Relaxed structures: Ti2OF5

In Ti2OF5, one Ti atom in 8 was replaced by Sc, V or Nb. All runs used one cell of 32 atoms, in which the atoms and the lattice relaxed.

Ti2OF5 (Imm2), spin-polarized, relaxed in HSE06 (doubtful: the cells may differ in a second way, such as a distortion that only some of them made, so their differences needn't come from the stated change):
{"group": "Imm2", "cell": {"a": 5.519, "b": 7.584, "c": 5.519}, "sites": [["F", "2b", 0, 0.5, 0.9991], ["F", "8e", 0.25, 0.2498, 0.7494], ["O", "2a", 0, 0, 0.9998], ["Ti", "4d", 0, 0.2354, 0.9994]]}

Ti2OF5 (Imm2), spin-polarized, relaxed in HISS (doubtful: the cells may differ in a second way, such as a distortion that only some of them made, so their differences needn't come from the stated change):
{"group": "Imm2", "cell": {"a": 5.506, "b": 7.561, "c": 5.506}, "sites": [["F", "2b", 0, 0.5, 0.999], ["F", "8e", 0.25, 0.2498, 0.7494], ["O", "2a", 0, 0, 0.9999], ["Ti", "4d", 0, 0.2352, 0.9994]]}

Sc substituting for Ti in Ti2OF5 (Imm2), 1 in 8, spin-polarized, relaxed in r2SCAN:
32
Lattice="-5.5338 -0.0001 -5.5338 -5.5338 0.0001 5.5338 0 7.6414 -5.5337" pbc="T T T"
F -4.154 5.708 -6.911
F -6.924 5.768 -6.92
Ti -5.534 1.793 -5.531
F -5.533 3.833 -5.525
Ti -5.534 5.837 -5.531
F -6.901 1.901 -4.164
F -4.188 1.928 -4.185
F -9.688 5.717 -4.151
F -6.914 5.717 -4.151
F -4.145 5.777 -4.141
F -1.389 5.777 -4.141
F -8.301 0.027 -2.758
Sc -2.767 1.937 -2.763
Ti -8.301 1.98 -2.764
O -8.301 3.802 -2.769
O -2.767 3.919 -2.771
Ti -8.301 5.567 -2.764
Ti -2.767 5.609 -2.764
F -8.301 7.556 -2.757
F -9.701 1.909 -1.363
F -6.901 1.909 -1.363
F -6.914 5.708 -1.377
F -4.144 5.768 -1.386
F -4.188 1.939 -1.342
F -1.346 1.939 -1.342
O -5.533 0.003 -0.002
O -0.001 0.003 -0.002
Ti -5.534 1.793 0.003
F -5.535 3.833 0.009
Ti -5.534 5.837 0.003
F -6.879 1.928 1.349
F -4.167 1.902 1.37

Sc substituting for Ti in Ti2OF5 (Imm2), 1 in 8, spin-polarized, relaxed in PBEsol:
32
Lattice="-5.5179 0 -5.5179 -5.5179 0 5.5179 0 7.6265 -5.5179" pbc="T T T"
F -4.14 5.697 -6.893
F -6.897 5.756 -6.894
Ti -5.518 1.797 -5.515
F -5.517 3.823 -5.512
Ti -5.518 5.828 -5.515
F -4.175 1.925 -4.172
F -6.893 1.897 -4.139
F -9.658 5.701 -4.137
F -6.896 5.701 -4.137
F -4.139 5.76 -4.135
F -1.379 5.76 -4.135
F -8.277 0.021 -2.753
Sc -2.759 1.938 -2.756
Ti -8.277 1.985 -2.756
O -8.277 3.79 -2.758
O -2.759 3.913 -2.76
Ti -8.277 5.565 -2.756
Ti -2.759 5.608 -2.756
F -8.277 7.547 -2.752
F -9.66 1.9 -1.372
F -6.893 1.9 -1.372
F -6.896 5.697 -1.375
F -4.139 5.756 -1.376
F -4.175 1.931 -1.339
F -1.343 1.931 -1.339
O -5.518 0 0
O 0 0 0
Ti -5.518 1.797 0.003
F -5.518 3.823 0.006
Ti -5.518 5.828 0.003
F -6.86 1.925 1.346
F -4.142 1.897 1.379

V substituting for Ti in Ti2OF5 (Imm2), 1 in 8, spin-polarized, relaxed in r2SCAN:
32
Lattice="-5.5054 0.0001 -5.5054 -5.5054 -0.0001 5.5054 0 7.588 -5.5055" pbc="T T T"
F -6.881 5.709 -6.878
F -4.135 5.683 -6.873
O -5.506 0.001 -5.498
Ti -5.505 1.794 -5.502
F -5.505 3.809 -5.506
Ti -5.505 5.799 -5.502
F -4.162 1.907 -4.16
F -6.862 1.91 -4.146
F -9.64 5.677 -4.132
F -6.876 5.677 -4.132
F -4.13 5.704 -4.126
F -1.376 5.704 -4.126
F -8.258 0.03 -2.754
F -8.258 7.535 -2.753
V -2.753 1.95 -2.749
Ti -8.258 1.982 -2.749
O -8.258 3.796 -2.746
O -2.753 3.825 -2.746
Ti -2.753 5.519 -2.749
Ti -8.258 5.582 -2.749
F -9.654 1.904 -1.353
F -6.862 1.904 -1.353
F -6.876 5.683 -1.368
F -4.13 5.709 -1.373
F -4.163 1.902 -1.34
F -1.343 1.902 -1.34
O -5.505 0.001 0.007
Ti -5.505 1.794 0.003
F -5.506 3.809 -0.001
Ti -5.506 5.799 0.003
F -6.848 1.907 1.346
F -4.149 1.91 1.359

V substituting for Ti in Ti2OF5 (Imm2), 1 in 8, spin-polarized, relaxed in PBEsol:
32
Lattice="-5.4829 0 -5.4829 -5.4829 0 5.4829 0 7.569 -5.4829" pbc="T T T"
F -6.85 5.679 -6.847
F -4.116 5.674 -6.847
O -5.483 0.002 -5.479
Ti -5.483 1.801 -5.48
F -5.483 3.795 -5.481
Ti -5.483 5.791 -5.48
F -6.855 1.896 -4.108
F -4.13 1.901 -4.127
F -9.599 5.673 -4.113
F -6.85 5.673 -4.113
F -4.115 5.678 -4.112
F -1.367 5.678 -4.112
F -8.224 0.009 -2.739
Ti -8.224 1.984 -2.738
V -2.741 1.963 -2.738
O -8.224 3.781 -2.738
O -2.741 3.788 -2.738
Ti -2.741 5.513 -2.738
Ti -8.224 5.577 -2.738
F -8.224 7.548 -2.739
F -9.594 1.894 -1.369
F -6.855 1.894 -1.369
F -6.85 5.674 -1.364
F -4.115 5.679 -1.364
F -4.13 1.9 -1.35
F -1.353 1.9 -1.35
O -5.483 0.002 0.004
Ti -5.483 1.801 0.003
F -5.483 3.795 0.002
Ti -5.483 5.791 0.003
F -6.836 1.901 1.356
F -4.111 1.896 1.375

V substituting for Ti in Ti2OF5 (Imm2), 1 in 8, spin-polarized, relaxed in HSE06 (doubtful: the cells may differ in a second way, such as a distortion that only some of them made, so their differences needn't come from the stated change):
32
Lattice="-5.529 0.0005 -5.527 -5.529 -0.0005 5.527 0 7.6337 -5.5276" pbc="T T T"
F -6.955 5.751 -6.946
F -4.106 5.765 -6.947
O -5.53 0.04 -5.515
Ti -5.529 1.727 -5.523
F -5.528 3.834 -5.533
Ti -5.529 5.749 -5.524
F -4.172 1.934 -4.164
F -6.867 1.952 -4.189
F -4.103 5.738 -4.103
F -1.426 5.738 -4.103
F -9.635 5.751 -4.102
F -6.952 5.751 -4.102
F -8.293 0.026 -2.769
F -2.764 0.024 -2.769
Ti -8.293 1.938 -2.761
V -2.764 1.933 -2.76
O -2.764 3.827 -2.753
O -8.293 3.858 -2.752
Ti -2.764 5.513 -2.76
Ti -8.293 5.554 -2.76
F -4.172 1.923 -1.358
F -1.357 1.923 -1.358
F -6.952 5.764 -1.42
F -4.103 5.751 -1.419
F -9.72 1.938 -1.332
F -6.867 1.938 -1.332
O -5.528 0.04 0.012
Ti -5.529 1.727 0.004
F -5.53 3.834 -0.006
Ti -5.529 5.749 0.003
F -4.191 1.951 1.338
F -6.886 1.934 1.363

Nb substituting for Ti in Ti2OF5 (Imm2), 1 in 8, spin-polarized, relaxed in r2SCAN:
32
Lattice="-5.5484 0 -5.564 -5.5484 0 5.564 0 7.6527 -5.564" pbc="T T T"
F -4.162 5.734 -6.965
F -6.951 5.744 -6.944
Ti -5.548 1.785 -5.561
F -5.549 3.814 -5.562
Ti -5.548 5.833 -5.561
O -5.549 7.644 -5.559
F -6.936 1.921 -4.154
F -4.164 1.905 -4.193
F -9.711 5.731 -4.157
F -6.935 5.731 -4.157
F -4.145 5.741 -4.178
F -1.403 5.741 -4.178
F -8.323 0.04 -2.781
Ti -8.323 2.025 -2.779
Nb -2.774 2.053 -2.779
O -8.323 3.828 -2.777
O -2.774 3.837 -2.777
Ti -8.323 5.593 -2.779
Ti -2.774 5.735 -2.779
F -8.323 7.64 -2.78
F -9.71 1.918 -1.404
F -6.936 1.918 -1.404
F -4.164 1.902 -1.365
F -1.384 1.902 -1.365
F -6.935 5.734 -1.401
F -4.145 5.744 -1.38
Ti -5.548 1.785 0.003
F -5.548 3.814 0.002
Ti -5.548 5.833 0.003
O -5.548 7.644 0.005
F -6.933 1.905 1.371
F -4.161 1.921 1.41

Nb substituting for Ti in Ti2OF5 (Imm2), 1 in 8, spin-polarized, relaxed in PBEsol:
32
Lattice="-5.5326 0 -5.5326 -5.5326 0 5.5326 0 7.6359 -5.5326" pbc="T T T"
F -6.914 5.738 -6.911
F -4.148 5.718 -6.914
Ti -5.533 1.786 -5.53
F -5.532 3.808 -5.528
Ti -5.533 5.824 -5.53
O -5.532 7.63 -5.531
F -4.167 1.9 -4.164
F -6.916 1.905 -4.146
F -9.681 5.72 -4.145
F -6.917 5.72 -4.145
F -4.151 5.741 -4.148
F -1.382 5.741 -4.148
F -8.299 0.028 -2.761
Ti -8.299 2.017 -2.763
Nb -2.766 2.037 -2.763
O -8.299 3.808 -2.765
O -2.766 3.847 -2.765
Ti -8.299 5.587 -2.763
Ti -2.766 5.707 -2.763
F -8.299 7.619 -2.761
F -9.681 1.907 -1.381
F -6.916 1.907 -1.381
F -4.167 1.903 -1.362
F -1.365 1.903 -1.362
F -6.917 5.718 -1.381
F -4.151 5.738 -1.379
Ti -5.533 1.785 0.003
F -5.533 3.808 0.005
Ti -5.533 5.824 0.003
O -5.533 7.63 0.002
F -6.898 1.9 1.368
F -4.149 1.905 1.387
